Relaxed structures: P2/c ScTaO4(110) on F-43m InP(110)

2 cells of ScTaO4(110) on 3 of InP(110), with [1-10] along [1-1-2]; the film is strained by +0.0% and −3.2% in the plane and +1.7% along its normal. The learned potential PET-MAD placed the film on the substrate, for up to three pairs of terminations. DFT then relaxed up to 6 Å on each side of the interface, with the rest of the substrate held and the rest of the film rigid, and the same atoms of each slab alone.

The interface (33 In, 80 O, 33 P, 20 Sc and 20 Ta atoms), relaxed in r2SCAN+rVV10:
186
Lattice="4.162 5.886 0 -8.3241 5.886 0 0 0 56" pbc="T T F"
P -2.083 4.235 7.195
P 2.079 4.235 7.195
P -2.083 10.121 7.195
In -4.165 5.468 7.856
In -0.003 5.468 7.856
In -4.165 11.354 7.856
In -2.078 2.93 9.416
In -6.24 8.816 9.416
In -2.078 8.816 9.416
P 0.002 1.466 9.516
P -4.16 7.352 9.516
P 0.002 7.352 9.516
P -2.08 4.383 11.55
P 2.082 4.383 11.55
P -2.08 10.269 11.55
In -4.16 5.865 11.61
In 0.002 5.865 11.61
In -4.16 11.752 11.61
P 0 1.472 13.656
In -2.081 2.943 13.656
In 2.081 2.943 13.656
P -4.162 7.357 13.656
P 0 7.357 13.656
In -2.081 8.829 13.656
In 0 0 15.737
P -6.243 4.414 15.737
P -2.081 4.415 15.737
P 2.081 4.415 15.737
In -4.162 5.886 15.737
In 0 5.886 15.737
P 0 1.472 17.818
In -2.081 2.943 17.818
In 2.081 2.943 17.818
P -4.162 7.357 17.818
P 0 7.357 17.818
In -2.081 8.829 17.818
In 0 0 19.899
P -6.243 4.414 19.899
P -2.081 4.415 19.899
P 2.081 4.415 19.899
In -4.162 5.886 19.899
In 0 5.886 19.899
P 0 1.472 21.98
In -2.081 2.943 21.98
In 2.081 2.943 21.98
P -4.162 7.357 21.98
P 0 7.357 21.98
In -2.081 8.829 21.98
In -0.004 5.845 24.04
In -4.187 5.893 24.044
P -2.11 4.401 24.059
P 2.101 4.403 24.106
In -8.31 5.893 24.057
P -2.087 10.285 24.052
P 0.058 1.554 26.108
In -2.123 2.831 26.071
P -0.05 7.305 26.124
P -4.182 7.38 26.142
In -2.083 8.834 26.153
In 2.118 3.051 26.306
In -4.23 5.471 27.778
In -4.096 11.626 27.948
In -0.087 5.656 28.055
P -2.102 4.18 28.191
P -2.126 10.085 28.337
P 2.111 4.459 28.446
O -0.919 6.267 30.034
O -8.181 6.073 30.183
O -3.98 3.433 30.517
O -5.248 8.401 30.578
Sc -2.382 4.606 30.831
Ta -4.586 10.141 30.899
Sc -6.909 7.426 31.062
Ta -0.165 7.614 31.115
O -2.885 9.78 31.429
O 0.459 3.243 31.464
O -3.422 6.122 31.521
O 1.515 7.023 31.469
O 2.955 4.68 32.538
O -1.918 3.813 32.687
O -6.062 6.583 32.708
O -1.165 7.704 32.689
Ta -0.052 3.56 33.217
Ta -4.156 6.46 33.174
Sc 2.1 6.434 33.281
Sc -2.148 9.454 33.255
O -0.261 1.476 33.423
O -4.488 4.448 33.533
O 0.28 5.407 33.453
O -3.883 8.302 33.514
O 1.513 2.927 34.312
O -2.641 5.883 34.352
O 0.971 7.864 34.374
O -3.267 10.805 34.395
Ta -2.955 3.835 34.624
Ta -7.09 6.764 34.635
Sc -0.823 6.759 34.615
Sc -4.992 9.639 34.622
O -1.062 3.654 35.106
O -5.235 6.618 35.129
O 2.472 5.582 35.23
O -1.69 8.557 35.236
O 0.544 1.231 36.347
O -3.618 4.174 36.347
O -0.099 6.114 36.448
O -4.261 9.057 36.448
Ta 1.781 5.963 36.938
Ta -2.381 8.906 36.938
Sc -0.326 3.045 36.953
Sc -4.488 5.987 36.953
O -2.082 1.929 37.187
O 1.494 3.921 37.218
O -6.244 4.872 37.187
O -2.668 6.864 37.218
O -1.443 4.396 38.101
O 3.306 5.344 38.072
O -5.605 7.339 38.101
O -0.856 8.287 38.072
Sc -3.2 3.28 38.338
Sc -7.362 6.223 38.338
Ta -1.146 6.248 38.355
Ta -5.308 9.191 38.355
O 0.735 6.097 38.841
O -3.427 9.04 38.841
O 0.089 2.149 38.944
O -4.073 5.092 38.944
O 2.339 3.646 40.075
O -1.823 6.589 40.075
O -2.466 2.643 40.176
O -6.628 5.586 40.176
Ta -0.587 2.491 40.665
Ta -4.749 5.434 40.665
Sc 1.469 5.459 40.68
Sc -2.693 8.402 40.68
O -0.287 4.343 40.915
O 3.288 6.335 40.945
O -4.45 7.286 40.915
O -0.874 9.278 40.945
O 0.938 1.873 41.8
O -3.224 4.816 41.8
O 0.351 6.81 41.829
O -3.811 9.753 41.829
Ta -3.514 2.777 42.082
Ta -7.676 5.72 42.082
Sc -1.406 5.695 42.066
Sc -5.568 8.638 42.066
O -1.633 2.625 42.569
O -5.795 5.568 42.569
O 1.884 4.563 42.672
O -2.278 7.506 42.672
O -0.051 0.221 43.781
O -4.213 3.164 43.781
O -0.654 5.066 43.903
O -4.816 8.009 43.903
Sc -0.914 2.024 44.412
Ta 1.221 4.917 44.388
Sc -5.076 4.967 44.412
Ta -2.941 7.86 44.388
O 1.469 6.77 44.643
O -2.693 9.713 44.643
O 0.914 2.867 44.7
O -3.248 5.81 44.7
O -2.02 3.384 45.527
O 2.765 4.298 45.485
O -6.182 6.327 45.527
O -1.397 7.241 45.485
Sc 0.363 8.207 45.745
Sc -3.799 11.15 45.745
Ta -1.675 5.222 45.81
Ta -5.837 8.165 45.81
O -0.651 1.076 46.388
O -4.813 4.019 46.388
O 0.198 4.96 46.358
O -3.964 7.903 46.358
O -2.242 5.576 47.53
O -6.404 8.519 47.53
O 0.97 7.882 47.626
O -3.192 10.825 47.626
Ta -1.54 1.349 48.025
Ta -5.702 4.293 48.025
Sc 0.806 4.123 48.127
Sc -3.356 7.066 48.127
O -0.576 2.761 48.815
O 2.103 5.579 48.765
O -4.738 5.704 48.815
O -2.059 8.522 48.765

The strained slab of P2/c ScTaO4(110) alone (80 O, 20 Sc and 20 Ta atoms), relaxed in r2SCAN+rVV10:
120
Lattice="4.162 5.886 0 -8.3241 5.886 0 0 0 32" pbc="T T F"
O -3.842 3.189 6.748
O -1.155 6.002 6.687
O -8.005 6.131 6.748
O -5.317 8.944 6.687
Sc -2.534 4.637 7.371
Sc -6.696 7.58 7.372
Ta -0.203 7.417 7.479
Ta -4.365 10.36 7.479
O 1.446 6.776 7.896
O -2.716 9.719 7.896
O 0.515 3.176 7.993
O -3.647 6.119 7.993
O 3.084 4.739 9.117
O -1.078 7.683 9.117
O -1.931 3.812 9.153
O -6.093 6.755 9.153
Ta -0.055 3.535 9.713
Ta -4.217 6.478 9.713
Sc 2.066 6.436 9.765
Sc -2.096 9.379 9.765
O -0.338 1.516 10.031
O -4.5 4.459 10.031
O 0.291 5.375 9.987
O -3.871 8.318 9.987
O 1.52 2.954 10.815
O -2.642 5.897 10.815
O 0.965 7.875 10.87
O -3.197 10.817 10.87
Ta -2.955 3.843 11.117
Sc -0.813 6.735 11.101
Ta -7.117 6.786 11.117
Sc -4.975 9.678 11.101
O -1.077 3.687 11.606
O -5.239 6.63 11.606
O 2.481 5.594 11.729
O -1.681 8.537 11.729
O 0.547 1.246 12.838
O -3.615 4.189 12.838
O -0.096 6.129 12.939
O -4.258 9.072 12.939
Sc -0.323 3.059 13.444
Sc -4.485 6.002 13.444
Ta 1.783 5.977 13.429
Ta -2.379 8.92 13.429
O -2.079 1.943 13.678
O 1.496 3.935 13.709
O -6.241 4.886 13.678
O -2.665 6.878 13.709
O -1.44 4.41 14.592
O 3.308 5.359 14.563
O -5.602 7.353 14.592
O -0.853 8.302 14.563
Sc -3.198 3.295 14.829
Sc -7.36 6.237 14.829
Ta -1.143 6.262 14.846
Ta -5.305 9.205 14.846
O 0.738 6.111 15.332
O -3.424 9.054 15.332
O 0.092 2.163 15.435
O -4.07 5.106 15.435
O 2.341 3.66 16.566
O -1.82 6.603 16.566
O -2.463 2.657 16.667
O -6.625 5.6 16.667
Ta -0.584 2.506 17.156
Ta -4.746 5.449 17.156
Sc 1.471 5.473 17.171
Sc -2.691 8.416 17.171
O -0.285 4.357 17.406
O 3.291 6.349 17.436
O -4.447 7.301 17.406
O -0.871 9.292 17.436
O 0.941 1.887 18.291
O -3.221 4.83 18.291
O 0.354 6.825 18.32
O -3.808 9.768 18.32
Ta -3.511 2.791 18.573
Ta -7.673 5.734 18.573
Sc -1.403 5.709 18.557
Sc -5.565 8.652 18.557
O -1.63 2.64 19.06
O -5.792 5.583 19.06
O 1.887 4.578 19.163
O -2.275 7.521 19.163
O -0.048 0.235 20.272
O -4.21 3.178 20.272
O -0.651 5.081 20.394
O -4.813 8.024 20.394
Sc -0.911 2.038 20.904
Ta 1.224 4.931 20.879
Sc -5.073 4.981 20.904
Ta -2.938 7.874 20.879
O 1.472 6.785 21.134
O -2.69 9.727 21.134
O 0.917 2.882 21.191
O -3.245 5.825 21.191
O -2.017 3.398 22.018
O 2.768 4.312 21.976
O -6.179 6.341 22.018
O -1.394 7.255 21.976
Sc 0.366 8.221 22.236
Sc -3.796 11.164 22.236
Ta -1.672 5.236 22.301
Ta -5.834 8.179 22.301
O 0.201 4.975 22.849
O -3.961 7.918 22.849
O -0.648 1.091 22.879
O -4.811 4.034 22.879
O -2.239 5.59 24.021
O -6.401 8.533 24.021
O 0.973 7.896 24.117
O -3.189 10.839 24.117
Ta -1.537 1.364 24.516
Ta -5.699 4.307 24.516
Sc 0.809 4.138 24.617
Sc -3.353 7.081 24.617
O -0.574 2.775 25.306
O 2.106 5.594 25.256
O -4.735 5.718 25.306
O -2.056 8.537 25.256
